Relaxed structures from a DFT study of interstitial H in amorphous In-Ga-Zn oxide (In:Ga:Zn = 4:1:1)

They can include metastable forms and reference structures, such as a clean host or a free molecule. Learned potentials proposed many of the starting structures, and made any amorphous part.

A periodic cell (Ga12HIn48O102Zn12, charge -1), relaxed in r2SCAN:
175
Lattice="13.1748 0 0 0 13.1748 0 0 0 13.1748" pbc="T T T"
O 1.92 10.633 0.126
In 8.955 4.786 0.261
O 2.134 1.971 0.516
Ga 1.375 6.844 0.512
Ga 11.366 10.085 0.519
O 10.389 3.167 0.568
In 4.567 4.729 0.615
O 12.611 8.677 0.651
O 9.6 9.875 0.738
In 5.6 12.396 0.686
O 2.528 5.365 0.899
Zn 9.893 1.269 1.003
Zn 0.686 11.92 1.044
O 9.975 6.65 1.08
Ga 6.725 2.242 1.211
O 3.878 8.456 1.363
Ga 3.025 10.088 1.568
O 7.497 8.191 1.651
O 7.418 11.9 1.832
O 0.337 3.528 1.883
O 12.257 10.956 1.887
O 5.515 3.448 1.978
O 4.438 11.163 2.048
O 8.347 1.94 2.228
O 1.277 7.533 2.174
O 11.323 1.028 2.343
In 11.574 3.109 2.313
O 8.15 4.921 2.276
O 4.829 6.106 2.308
O 5.745 0.803 2.353
Ga 0.189 9.081 2.402
In 1.402 1.896 2.546
In 8.476 10.248 2.49
In 5.6 8.143 2.584
O 0.812 13.078 2.658
In 8.833 6.85 2.843
O 1.621 10.279 2.79
In 2.917 6.709 3.111
In 7.916 0.186 3.249
H 12.051 4.995 3.152
In 6.237 4.864 3.336
In 11.666 12.42 3.305
O 3.175 2.466 3.433
Zn 8.838 3.482 3.498
O 6.519 9.761 3.628
O 9.602 11.947 3.647
Ga 4.586 1.312 3.679
O 9.331 8.736 3.781
O 12.58 8.598 3.985
In 5.301 11.413 3.986
O 6.794 6.905 4.15
O 10.581 3.147 4.248
In 1.656 12.03 4.258
O 3.748 12.844 4.3
O 4.096 7.993 4.375
O 9.842 6.02 4.49
O 0.609 2.707 4.611
O 1.894 5.663 4.568
O 7.541 4.049 4.824
In 12.401 4.378 4.827
O 6.754 12.638 4.794
In 2.728 3.776 4.964
O 4.7 4.746 4.983
O 12.737 11.588 4.985
In 11.032 7.574 5.055
In 7.617 8.707 5.117
O 5.308 1.957 5.223
O 8.747 1.005 5.451
O 2.159 10.444 5.571
Zn 9.106 12.158 5.577
In 0.251 9.549 5.673
O 1.689 0.386 5.842
In 5.231 6.619 5.771
Zn 8.581 5.506 5.903
Zn 6 3.656 5.989
O 12.327 6.027 6.088
O 8.125 10.519 6.058
O 4.811 11.038 6.144
In 10.109 2.38 6.244
In 3.689 9.17 6.188
Ga 0.487 1.774 6.273
In 6.775 0.927 6.365
O 11.454 9.005 6.474
O 12.041 0.818 6.621
O 8.833 7.73 6.591
O 5.934 8.552 6.578
In 3.529 12.779 6.553
O 12.027 3.297 6.702
In 1.457 6.139 6.697
O 1.779 4.017 6.766
O 6.78 5.734 7.02
O 0.903 8.075 7.024
O 3.6 7.019 7.067
O 10.238 11.727 7.166
In 12.284 12.023 7.156
O 9.444 4.26 7.261
In 9.61 9.643 7.38
In 6.481 10.797 7.453
O 6.574 2.772 7.629
O 5.001 0.557 7.677
In 11.623 4.981 7.933
O 0.26 10.457 7.852
O 7.429 12.739 7.896
In 7.267 7.647 8.084
O 9.821 1.343 8.232
O 0.856 1.759 8.232
O 3.336 9.353 8.329
O 2.545 12.139 8.255
In 12.412 8.353 8.402
Zn 4.769 2.344 8.498
In 7.638 4.361 8.55
Zn 9.232 12.507 8.645
In 11.898 1.654 8.729
O 0.586 5.605 8.665
O 7.798 9.631 8.659
Ga 1.934 10.448 8.716
Ga 3.925 7.673 8.838
In 1.409 3.666 8.947
O 11.095 6.699 8.889
O 3.461 3.544 8.978
O 10.802 9.519 9.053
Ga 6.098 0.005 9.317
O 8.102 6.279 9.442
O 5.628 11.399 9.364
O 12.054 3.568 9.539
O 12.458 12.9 9.467
O 5.668 7.802 9.552
In 1.381 13.168 9.552
Ga 9.102 1.775 9.869
O 3.13 6.541 9.961
O 5.985 4.5 10.112
O 5.218 1.399 10.243
O 0.295 8.321 10.201
O 8.439 3.388 10.271
O 7.7 0.687 10.359
In 9.84 6.512 10.517
O 1.702 10.988 10.509
O 9.595 11.886 10.486
In 1.123 6.467 10.623
In 3.893 4.662 10.664
O 10.671 1.486 10.828
In 9.916 9.827 10.82
In 6.242 9.969 10.76
O 2.083 1.249 10.95
In 6.484 6.371 10.954
O 1.771 4.471 11.094
In 6.551 2.689 11.344
O 8.005 9 11.321
In 11.425 12.699 11.469
In 11.309 3.341 11.575
O 4.391 9.58 11.614
O 10.499 8.011 11.817
In 0.648 9.6 11.824
Zn 3.307 11.185 11.792
Zn 3.87 1.355 11.854
O 10.545 5.172 11.907
O 11.787 10.58 11.94
In 8.164 12.69 12.103
O 4.469 3.256 12.216
O 8.06 6.3 12.228
O 13.02 2.611 12.31
O 4.813 6.206 12.261
O 1.953 7.857 12.283
O 6.654 11.377 12.279
Ga 1.015 1.203 12.451
Zn 3.931 7.972 12.511
O 3.958 12.773 12.609
O 0.028 12.88 12.634
O 0.047 5.921 12.776
O 6.717 0.978 12.992
O 9.959 12.959 13.042
O 7.308 3.547 13.076
Zn 11.55 6.84 13.126
In 8.675 8.108 13.108
In 1.186 3.973 13.151

A periodic cell (Ga12HIn48O102Zn12, charge -1), relaxed in HSE06:
175
Lattice="13.1748 0 0 0 13.1748 0 0 0 13.1748" pbc="T T T"
O 1.911 10.635 0.117
In 8.966 4.798 0.263
O 2.143 1.978 0.477
Ga 1.381 6.834 0.506
Ga 11.369 10.097 0.537
O 10.416 3.192 0.628
In 4.551 4.748 0.608
O 12.594 8.678 0.69
In 5.609 12.416 0.68
O 9.607 9.866 0.759
O 2.522 5.351 0.876
Zn 9.928 1.284 1.014
Zn 0.67 11.929 1.037
O 9.963 6.658 1.069
Ga 6.736 2.248 1.202
O 3.897 8.483 1.36
O 7.49 8.197 1.637
Ga 3.033 10.106 1.551
O 0.36 3.473 1.904
O 5.538 3.488 1.94
O 12.253 10.978 1.895
O 7.368 11.88 1.905
O 4.434 11.19 2.029
O 8.343 1.93 2.235
O 1.305 7.534 2.162
O 5.736 0.832 2.338
O 8.148 4.952 2.265
O 4.809 6.12 2.302
O 11.343 1.016 2.379
In 11.6 3.091 2.353
Ga 0.206 9.063 2.413
In 1.461 1.864 2.497
In 8.463 10.242 2.489
In 5.604 8.139 2.576
O 0.876 13.072 2.656
In 8.836 6.871 2.832
O 1.629 10.269 2.773
In 2.927 6.739 3.127
H 12.109 4.923 3.22
In 7.921 0.192 3.254
In 6.235 4.888 3.316
In 11.65 12.403 3.325
O 3.17 2.451 3.46
Zn 8.825 3.502 3.47
O 6.5 9.741 3.63
Ga 4.585 1.291 3.688
O 9.595 11.97 3.664
O 9.303 8.748 3.768
In 5.339 11.419 3.945
O 12.609 8.579 4
O 6.788 6.907 4.142
In 1.682 11.98 4.238
O 10.549 3.141 4.264
O 3.78 12.812 4.293
O 4.107 7.998 4.373
O 9.843 6.052 4.476
O 1.916 5.692 4.564
O 0.638 2.703 4.716
O 7.536 4.08 4.804
O 6.761 12.645 4.787
In 2.715 3.806 4.947
In 12.362 4.289 4.908
O 4.699 4.755 4.956
O 12.743 11.569 4.976
In 11.083 7.535 5.053
In 7.608 8.703 5.111
O 5.309 1.944 5.22
O 8.712 1.03 5.479
O 2.16 10.393 5.552
Zn 9.075 12.168 5.595
In 0.247 9.54 5.693
O 1.754 0.299 5.814
In 5.218 6.617 5.763
Zn 5.999 3.653 5.948
Zn 8.553 5.565 5.899
O 12.327 5.977 6.1
O 8.122 10.502 6.051
O 4.836 11.03 6.142
In 3.72 9.176 6.179
Ga 0.558 1.629 6.251
In 9.957 2.477 6.271
In 6.749 0.918 6.366
O 11.437 8.977 6.467
O 12.115 0.763 6.625
O 8.796 7.715 6.587
O 5.928 8.549 6.57
In 3.569 12.732 6.555
In 1.46 6.162 6.686
O 11.883 3.277 6.772
O 1.886 4.112 6.787
O 6.731 5.753 7.029
O 3.594 7.049 7.049
O 0.844 8.056 7.045
O 10.22 11.713 7.178
In 12.252 11.985 7.153
O 9.352 4.301 7.268
In 9.598 9.621 7.365
In 6.497 10.783 7.455
O 6.547 2.784 7.605
O 5 0.541 7.688
O 0.252 10.459 7.85
O 7.427 12.723 7.86
In 11.638 4.984 7.975
In 7.244 7.647 8.085
O 9.832 1.358 8.23
O 0.893 1.787 8.178
O 2.533 12.145 8.248
O 3.314 9.352 8.314
In 12.389 8.335 8.42
Zn 4.787 2.337 8.512
In 7.575 4.382 8.542
In 11.907 1.687 8.637
O 7.807 9.614 8.634
O 0.571 5.594 8.67
Ga 1.929 10.457 8.711
Zn 9.22 12.509 8.665
Ga 3.924 7.681 8.824
In 1.442 3.69 8.899
O 11.08 6.683 8.912
O 3.457 3.488 9.048
O 10.786 9.498 9.039
Ga 6.131 13.172 9.311
O 8.082 6.287 9.447
O 5.673 11.392 9.374
In 1.369 0.024 9.507
O 12.049 3.544 9.546
O 5.656 7.797 9.547
O 12.463 12.97 9.478
Ga 9.102 1.779 9.864
O 3.119 6.537 9.929
O 5.956 4.535 10.115
O 5.283 1.404 10.248
O 8.349 3.353 10.227
O 0.263 8.298 10.222
O 7.755 0.598 10.3
In 9.812 6.501 10.526
O 1.698 10.971 10.5
O 9.642 11.867 10.499
In 1.129 6.468 10.612
In 3.876 4.677 10.675
In 9.947 9.822 10.82
In 6.258 10.005 10.807
O 2.087 1.214 10.937
O 10.623 1.502 10.873
In 6.471 6.388 10.954
O 1.765 4.499 11.106
O 8.024 9.04 11.326
In 6.535 2.741 11.35
In 11.423 12.719 11.471
In 11.321 3.332 11.569
O 4.414 9.598 11.628
Zn 3.882 1.356 11.826
O 10.485 8 11.809
In 0.653 9.603 11.81
Zn 3.3 11.194 11.784
O 10.494 5.126 11.879
O 11.807 10.577 11.96
In 8.183 12.714 12.09
O 4.485 3.274 12.212
O 8.041 6.318 12.23
O 13.027 2.628 12.312
O 4.807 6.218 12.26
O 1.944 7.856 12.28
O 6.698 11.392 12.317
Ga 1.013 1.214 12.423
Zn 3.928 7.991 12.518
O 3.99 12.775 12.586
O 0.01 12.91 12.64
O 0.03 5.92 12.812
O 6.735 0.982 12.985
O 9.957 12.97 13.048
O 7.366 3.525 13.067
Zn 11.554 6.881 13.149
In 8.669 8.12 13.101
In 1.171 3.979 13.159

A periodic cell (Ga12HIn48O102Zn12, charge -1), relaxed in r2SCAN:
175
Lattice="13.1748 0 0 0 13.1748 0 0 0 13.1748" pbc="T T T"
O 1.927 10.669 0.113
In 1.128 4.059 0.159
In 8.938 4.804 0.214
O 10.316 3.143 0.525
Ga 11.383 10.094 0.536
In 4.588 4.712 0.603
Ga 1.414 6.91 0.575
O 2.024 2.097 0.668
O 12.657 8.69 0.656
In 5.591 12.446 0.656
O 9.62 9.876 0.757
Zn 9.768 1.236 0.962
O 2.542 5.392 1.012
O 9.963 6.667 1.044
Zn 0.698 11.962 1.053
Ga 6.742 2.267 1.18
O 3.947 8.52 1.267
Ga 3.061 10.109 1.529
O 7.469 8.214 1.616
O 12.295 10.953 1.891
O 7.381 11.921 1.873
O 5.521 3.437 1.974
O 4.407 11.252 2.029
O 8.359 2.003 2.227
In 11.603 2.92 2.159
O 8.159 4.952 2.225
O 5.746 0.803 2.257
O 11.228 0.912 2.293
O 0.279 3.717 2.274
O 4.85 6.076 2.296
O 1.367 7.551 2.255
Ga 0.239 9.088 2.409
In 8.454 10.273 2.483
In 5.561 8.11 2.573
In 1.443 1.954 2.71
O 0.833 13.113 2.681
In 8.809 6.903 2.799
O 1.658 10.299 2.754
In 2.905 6.456 3.165
In 7.923 0.254 3.255
In 6.289 4.832 3.326
In 11.663 12.367 3.333
O 3.231 2.52 3.525
Zn 9.021 3.665 3.468
Ga 4.65 1.372 3.624
O 6.46 9.737 3.617
O 9.598 11.943 3.63
O 9.309 8.767 3.759
In 5.352 11.464 3.936
O 12.611 8.583 3.97
O 10.857 3.348 4.112
O 6.805 6.901 4.121
In 1.715 11.963 4.205
O 3.833 12.912 4.327
O 9.86 6.045 4.393
O 4.049 7.874 4.363
O 1.91 5.404 4.635
O 0.702 2.423 4.753
O 7.72 4.144 4.825
O 6.888 12.552 4.814
O 5.819 2.005 4.863
In 12.771 4.159 5.026
O 4.79 4.729 4.963
In 11.094 7.523 5.005
O 12.745 11.523 4.972
In 7.598 8.695 5.085
In 2.912 3.605 5.332
O 8.827 1.053 5.386
O 2.193 10.37 5.527
Zn 9.097 12.117 5.539
In 0.267 9.53 5.671
In 5.237 6.591 5.76
O 1.694 0.058 5.917
Zn 6.144 3.651 5.913
Zn 8.622 5.634 5.915
O 12.341 5.939 5.987
O 8.145 10.46 6.054
O 4.843 11.004 6.115
In 9.992 2.53 6.211
In 3.725 9.128 6.151
In 6.844 0.92 6.319
Ga 0.611 1.458 6.345
H 3.686 2.485 6.523
O 11.462 8.938 6.465
O 12.098 0.718 6.637
O 8.799 7.676 6.565
O 5.91 8.526 6.555
In 3.578 12.681 6.587
O 11.867 3.232 6.816
O 1.383 4.064 6.794
In 1.469 6.149 6.751
O 6.744 5.739 7.036
O 0.877 8.054 7.024
O 3.587 6.964 7.078
O 10.229 11.69 7.132
In 12.274 11.936 7.172
O 9.403 4.34 7.279
In 9.619 9.587 7.36
In 6.514 10.802 7.428
O 5.061 0.554 7.579
O 6.558 2.769 7.587
O 7.469 12.739 7.847
In 11.615 5 7.932
O 0.312 10.433 7.86
In 7.232 7.637 8.077
O 9.802 1.371 8.197
O 0.908 1.682 8.232
Zn 4.635 2.378 8.315
O 3.332 9.331 8.299
In 12.427 8.329 8.429
O 2.636 12.167 8.374
In 7.577 4.37 8.538
In 11.889 1.647 8.637
O 7.799 9.604 8.639
Zn 9.262 12.521 8.601
O 0.516 5.696 8.736
Ga 1.982 10.47 8.732
O 11.026 6.715 8.846
Ga 3.909 7.657 8.84
O 3.33 3.551 8.985
In 1.272 3.675 8.986
O 10.835 9.552 9.027
Ga 6.094 0.052 9.236
O 5.664 11.43 9.325
O 8.065 6.279 9.442
O 12.44 12.908 9.488
O 12.207 3.521 9.567
O 5.648 7.797 9.556
In 1.362 13.16 9.626
Ga 9.091 1.799 9.838
O 3.103 6.535 9.969
O 5.167 1.445 10.127
O 5.923 4.493 10.087
O 8.41 3.405 10.249
O 7.667 0.719 10.303
O 0.242 8.314 10.266
O 9.596 11.906 10.444
In 9.803 6.522 10.511
O 1.685 10.992 10.522
In 3.824 4.634 10.669
In 1.115 6.479 10.68
In 6.243 9.989 10.729
O 10.663 1.519 10.801
In 9.953 9.85 10.802
In 6.448 6.341 10.946
O 1.969 1.339 11.015
O 1.708 4.492 11.213
In 6.516 2.689 11.303
O 8.032 9.075 11.312
O 4.372 9.594 11.532
In 11.42 12.724 11.461
In 11.336 3.34 11.563
Zn 3.851 1.359 11.708
O 10.503 8.022 11.796
In 0.647 9.616 11.846
Zn 3.315 11.202 11.781
O 10.561 5.173 11.87
O 11.787 10.604 11.955
In 8.141 12.689 12.014
O 4.434 3.236 12.204
O 8.061 6.336 12.187
O 4.785 6.194 12.255
O 1.962 7.864 12.303
O 6.624 11.396 12.267
Zn 3.955 7.993 12.475
Ga 0.97 1.294 12.559
O 3.947 12.822 12.552
O 12.892 2.669 12.663
O 0.019 12.936 12.652
O 6.765 1.016 12.937
O 0.048 5.949 12.932
O 7.242 3.613 13.038
O 9.92 12.955 12.987
Zn 11.545 6.876 13.123
In 8.666 8.146 13.086

A periodic cell (Ga12HIn48O102Zn12, charge -1), relaxed in HSE06:
175
Lattice="13.1748 0 0 0 13.1748 0 0 0 13.1748" pbc="T T T"
In 1.121 4.047 0.148
O 1.913 10.664 0.088
In 8.957 4.819 0.22
O 2.026 2.084 0.64
O 10.367 3.183 0.592
In 4.559 4.733 0.6
Ga 1.413 6.885 0.564
Ga 11.375 10.103 0.554
In 5.582 12.476 0.642
O 12.624 8.686 0.696
O 9.61 9.885 0.772
Zn 9.828 1.272 0.969
O 2.532 5.376 0.99
O 9.95 6.686 1.039
Zn 0.686 11.959 1.054
Ga 6.759 2.269 1.174
O 3.949 8.531 1.269
Ga 3.059 10.116 1.5
O 7.457 8.231 1.608
O 5.56 3.489 1.926
O 12.281 10.972 1.896
O 4.383 11.28 1.979
O 7.236 11.874 2.07
O 5.73 0.839 2.235
O 8.366 1.986 2.232
In 11.617 2.937 2.232
O 0.307 3.667 2.228
O 8.168 4.979 2.222
O 1.37 7.529 2.243
O 11.262 0.927 2.334
O 4.822 6.088 2.297
Ga 0.247 9.057 2.418
In 8.431 10.259 2.483
In 5.552 8.101 2.569
In 1.459 1.934 2.681
O 1.653 10.282 2.725
O 0.889 13.098 2.683
In 8.808 6.928 2.795
In 2.905 6.481 3.18
In 7.954 0.279 3.293
In 6.292 4.861 3.307
In 11.658 12.362 3.336
O 3.227 2.497 3.521
Zn 9.015 3.684 3.462
Ga 4.644 1.352 3.629
O 6.401 9.694 3.649
O 9.597 11.973 3.635
O 9.259 8.79 3.751
In 5.453 11.507 3.817
O 12.631 8.555 3.987
O 10.85 3.381 4.144
O 6.797 6.895 4.111
In 1.756 11.927 4.182
O 3.893 12.866 4.306
O 9.85 6.09 4.393
O 4.046 7.867 4.374
O 1.949 5.428 4.652
O 0.689 2.4 4.75
O 7.711 4.159 4.809
O 6.92 12.567 4.843
O 5.808 1.982 4.869
O 4.797 4.73 4.939
In 11.139 7.482 5.028
O 12.75 11.505 4.955
In 12.746 4.09 5.132
In 7.573 8.685 5.09
In 2.907 3.62 5.299
O 8.809 1.093 5.415
O 2.192 10.323 5.495
Zn 9.051 12.102 5.544
In 0.275 9.506 5.68
In 5.216 6.579 5.759
O 1.772 0.042 5.859
Zn 6.138 3.643 5.88
Zn 8.598 5.657 5.91
O 12.321 5.895 6.011
In 3.773 9.155 6.123
O 8.127 10.439 6.062
O 4.873 11.009 6.144
In 6.827 0.925 6.332
Ga 0.673 1.4 6.326
In 9.91 2.577 6.261
H 3.65 2.496 6.481
O 11.442 8.929 6.458
O 12.165 0.683 6.649
O 8.763 7.678 6.574
O 5.888 8.499 6.551
In 3.624 12.664 6.575
In 1.48 6.146 6.749
O 1.347 4.065 6.766
O 11.799 3.209 6.866
O 6.72 5.75 7.04
O 0.81 8.018 7.034
O 3.568 6.937 7.073
O 10.212 11.677 7.132
In 12.244 11.896 7.097
O 9.363 4.364 7.288
In 9.598 9.57 7.352
In 6.521 10.811 7.45
O 5.058 0.562 7.599
O 6.546 2.787 7.569
O 0.293 10.439 7.837
O 7.47 12.742 7.841
In 11.635 4.987 7.972
In 7.208 7.641 8.082
O 9.828 1.371 8.218
O 0.941 1.677 8.205
Zn 4.655 2.395 8.338
O 3.302 9.31 8.259
O 2.613 12.161 8.335
In 12.399 8.319 8.438
In 7.54 4.395 8.529
In 11.914 1.636 8.605
O 7.787 9.597 8.626
Zn 9.264 12.524 8.615
O 0.532 5.667 8.737
Ga 1.972 10.467 8.697
Ga 3.905 7.649 8.815
O 11.042 6.683 8.884
O 3.326 3.555 8.992
In 1.282 3.665 8.959
O 10.798 9.51 9.022
Ga 6.118 0.066 9.242
O 8.056 6.292 9.447
O 5.706 11.448 9.367
O 5.631 7.775 9.542
O 12.453 12.964 9.549
O 12.226 3.49 9.562
In 1.364 13.157 9.596
Ga 9.095 1.809 9.844
O 3.102 6.549 9.969
O 5.217 1.472 10.135
O 5.905 4.523 10.09
O 8.348 3.389 10.201
O 7.702 0.68 10.282
O 0.229 8.3 10.266
In 9.784 6.524 10.52
O 1.687 10.971 10.49
O 9.627 11.901 10.462
In 3.816 4.651 10.665
In 1.124 6.481 10.665
In 9.971 9.853 10.81
In 6.266 10.042 10.794
O 10.618 1.541 10.859
In 6.439 6.359 10.945
O 1.992 1.293 10.998
O 1.719 4.516 11.218
In 6.516 2.736 11.304
O 8.044 9.106 11.318
In 11.421 12.743 11.482
In 11.353 3.344 11.556
O 4.406 9.61 11.558
Zn 3.867 1.37 11.693
O 10.508 5.133 11.84
O 10.486 8.019 11.795
In 0.647 9.619 11.823
Zn 3.305 11.203 11.76
O 11.796 10.599 11.973
In 8.162 12.725 12.007
O 4.453 3.261 12.196
O 8.04 6.351 12.196
O 4.789 6.205 12.26
O 1.945 7.866 12.304
O 6.699 11.398 12.352
Ga 0.98 1.288 12.529
Zn 3.947 8.003 12.476
O 3.985 12.817 12.5
O 12.928 2.674 12.587
O 0.006 12.952 12.67
O 6.771 1.007 12.94
O 0.03 5.944 12.942
O 7.334 3.564 13.022
O 9.918 12.965 13.01
In 8.655 8.157 13.084
Zn 11.553 6.921 13.156
